Relaxed structures: Pbam Ru5Si3(010) on R-3c LaAlO3(01-12)

4 cells of Ru5Si3(010) on 3 of LaAlO3(01-12), with [100] along [01-1-1]; the film is strained by +2.1% and −0.1% in the plane and −0.7% along its normal. The learned potential PET-MAD placed the film on the substrate, for up to three pairs of terminations. DFT then relaxed up to 6 Å on each side of the interface, with the rest of the substrate held and the rest of the film rigid, and the same atoms of each slab alone.

The strained slab of Pbam Ru5Si3(010) alone (60 Ru and 36 Si atoms), relaxed in r2SCAN+rVV10:
96
Lattice="5.3394 0 0 0 16.0487 0 0 0 26.88" pbc="T T F"
Si 3.068 3.875 6.849
Si 3.067 7.887 6.849
Si 3.067 11.899 6.849
Si 3.067 15.911 6.849
Ru 0.324 3.875 6.966
Ru 0.324 7.887 6.966
Ru 0.324 11.899 6.966
Ru 0.324 15.911 6.966
Si 1.251 1.869 7.882
Si 1.252 5.881 7.882
Si 1.251 9.893 7.883
Si 1.25 13.905 7.882
Ru 3.879 1.868 7.977
Ru 3.879 5.881 7.977
Ru 3.879 9.893 7.977
Ru 3.879 13.905 7.977
Ru 2.146 3.874 9.06
Ru 2.146 7.887 9.061
Ru 2.147 11.899 9.06
Ru 2.146 15.911 9.06
Si 4.635 3.875 9.278
Si 4.635 7.887 9.278
Si 4.635 11.899 9.278
Si 4.635 15.911 9.278
Ru 0.411 1.869 10.137
Ru 0.411 5.881 10.137
Ru 0.411 9.893 10.137
Ru 0.411 13.905 10.137
Ru 3.077 1.868 10.591
Ru 3.077 5.88 10.591
Ru 3.076 9.893 10.591
Ru 3.076 13.905 10.591
Si 1.928 3.873 11.511
Si 1.928 7.886 11.512
Si 1.928 11.898 11.511
Si 1.928 15.91 11.511
Ru 4.819 3.874 11.74
Ru 4.819 7.887 11.74
Ru 4.819 11.899 11.74
Ru 4.82 15.911 11.74
Ru 1.263 1.865 12.791
Si 3.933 1.869 12.79
Ru 1.263 5.878 12.791
Si 3.933 5.882 12.79
Ru 1.263 9.89 12.791
Si 3.933 9.894 12.79
Ru 1.263 13.902 12.791
Si 3.933 13.906 12.79
Ru 3.027 3.887 13.838
Ru 3.027 7.899 13.838
Ru 3.027 11.911 13.838
Ru 3.027 15.923 13.838
Si 0.588 3.879 14.13
Si 0.588 7.891 14.13
Si 0.588 11.904 14.13
Si 0.588 15.916 14.13
Ru 4.769 1.879 14.996
Ru 4.769 5.892 14.996
Ru 4.769 9.904 14.996
Ru 4.769 13.916 14.996
Ru 2.089 1.878 15.452
Ru 2.089 5.89 15.452
Ru 2.089 9.903 15.452
Ru 2.089 13.915 15.452
Si 3.295 3.884 16.266
Si 3.295 7.897 16.266
Si 3.295 11.909 16.266
Si 3.295 15.921 16.266
Ru 0.407 3.888 16.642
Ru 0.407 7.9 16.642
Ru 0.407 11.912 16.642
Ru 0.407 15.925 16.642
Si 1.199 1.882 17.644
Ru 3.91 1.878 17.582
Si 1.199 5.894 17.644
Ru 3.91 5.89 17.582
Si 1.199 9.907 17.644
Ru 3.91 9.902 17.582
Si 1.199 13.919 17.644
Ru 3.91 13.915 17.582
Ru 2.268 3.886 18.869
Ru 2.268 7.898 18.869
Ru 2.268 11.91 18.869
Ru 2.268 15.922 18.869
Si 4.738 3.881 18.986
Si 4.738 7.893 18.986
Si 4.738 11.905 18.986
Si 4.738 15.918 18.986
Ru 0.374 1.875 19.816
Ru 0.374 5.887 19.816
Ru 0.374 9.899 19.816
Ru 0.374 13.911 19.816
Ru 3.12 1.886 19.997
Ru 3.12 5.898 19.997
Ru 3.12 9.91 19.997
Ru 3.12 13.922 19.997
